Relaxed crystal structures

Ba3Nb2S7 (I4/mmm), relaxed in r2SCAN+rVV10:
{"group": "I4/mmm", "cell": {"a": 4.822, "c": 25.423}, "sites": [["Ba", "2a", 0, 0, 0], ["Ba", "4e", 0, 0, 0.1831], ["Nb", "4e", 0, 0, 0.4042], ["S", "2b", 0, 0, 0.5], ["S", "4e", 0, 0, 0.3042], ["S", "8g", 0, 0.5, 0.0956]]}

Ba3Ta2S7 (I4/mmm), relaxed in r2SCAN+rVV10:
{"group": "I4/mmm", "cell": {"a": 4.808, "c": 25.351}, "sites": [["Ba", "2a", 0, 0, 0], ["Ba", "4e", 0, 0, 0.1832], ["Ta", "4e", 0, 0, 0.4044], ["S", "2b", 0, 0, 0.5], ["S", "4e", 0, 0, 0.3048], ["S", "8g", 0, 0.5, 0.0954]]}

Cs3Pd2Hg7 (I4/mmm), relaxed in r2SCAN+rVV10:
{"group": "I4/mmm", "cell": {"a": 5.335, "c": 29.177}, "sites": [["Cs", "2a", 0, 0, 0], ["Cs", "4e", 0, 0, 0.1842], ["Pd", "4e", 0, 0, 0.4083], ["Hg", "2b", 0, 0, 0.5], ["Hg", "4e", 0, 0, 0.3158], ["Hg", "8g", 0, 0.5, 0.093]]}

Cs3Ag2Hg7 (I4/mmm), relaxed in r2SCAN+rVV10:
{"group": "I4/mmm", "cell": {"a": 5.439, "c": 29.518}, "sites": [["Cs", "2a", 0, 0, 0], ["Cs", "4e", 0, 0, 0.1828], ["Ag", "4e", 0, 0, 0.4073], ["Hg", "2b", 0, 0, 0.5], ["Hg", "4e", 0, 0, 0.3119], ["Hg", "8g", 0, 0.5, 0.0942]]}

Cs3Pd2Hg7 (I4/mmm), relaxed in r2SCAN:
{"group": "I4/mmm", "cell": {"a": 5.389, "c": 29.686}, "sites": [["Cs", "2a", 0, 0, 0], ["Cs", "4e", 0, 0, 0.1849], ["Pd", "4e", 0, 0, 0.4091], ["Hg", "2b", 0, 0, 0.5], ["Hg", "4e", 0, 0, 0.3177], ["Hg", "8g", 0, 0.5, 0.0932]]}

Ba3Ir2Zn7 (I4/mmm), relaxed in r2SCAN+rVV10:
{"group": "I4/mmm", "cell": {"a": 4.867, "c": 26.239}, "sites": [["Ba", "2a", 0, 0, 0], ["Ba", "4e", 0, 0, 0.1813], ["Ir", "4e", 0, 0, 0.408], ["Zn", "2b", 0, 0, 0.5], ["Zn", "4e", 0, 0, 0.3169], ["Zn", "8g", 0, 0.5, 0.0907]]}

K3Ir2Zn7 (I4/mmm), relaxed in r2SCAN+rVV10:
{"group": "I4/mmm", "cell": {"a": 4.85, "c": 26.222}, "sites": [["K", "2a", 0, 0, 0], ["K", "4e", 0, 0, 0.1815], ["Ir", "4e", 0, 0, 0.4082], ["Zn", "2b", 0, 0, 0.5], ["Zn", "4e", 0, 0, 0.3176], ["Zn", "8g", 0, 0.5, 0.0902]]}

Rb3Pt2Hg7 (I4/mmm), relaxed in r2SCAN+rVV10:
{"group": "I4/mmm", "cell": {"a": 5.285, "c": 28.244}, "sites": [["Rb", "2a", 0, 0, 0], ["Rb", "4e", 0, 0, 0.1822], ["Pt", "4e", 0, 0, 0.4057], ["Hg", "2b", 0, 0, 0.5], ["Hg", "4e", 0, 0, 0.3097], ["Hg", "8g", 0, 0.5, 0.0934]]}

Cs3Pt2Hg7 (I4/mmm), relaxed in r2SCAN+rVV10:
{"group": "I4/mmm", "cell": {"a": 5.327, "c": 29.236}, "sites": [["Cs", "2a", 0, 0, 0], ["Cs", "4e", 0, 0, 0.1841], ["Pt", "4e", 0, 0, 0.4085], ["Hg", "2b", 0, 0, 0.5], ["Hg", "4e", 0, 0, 0.3159], ["Hg", "8g", 0, 0.5, 0.0924]]}
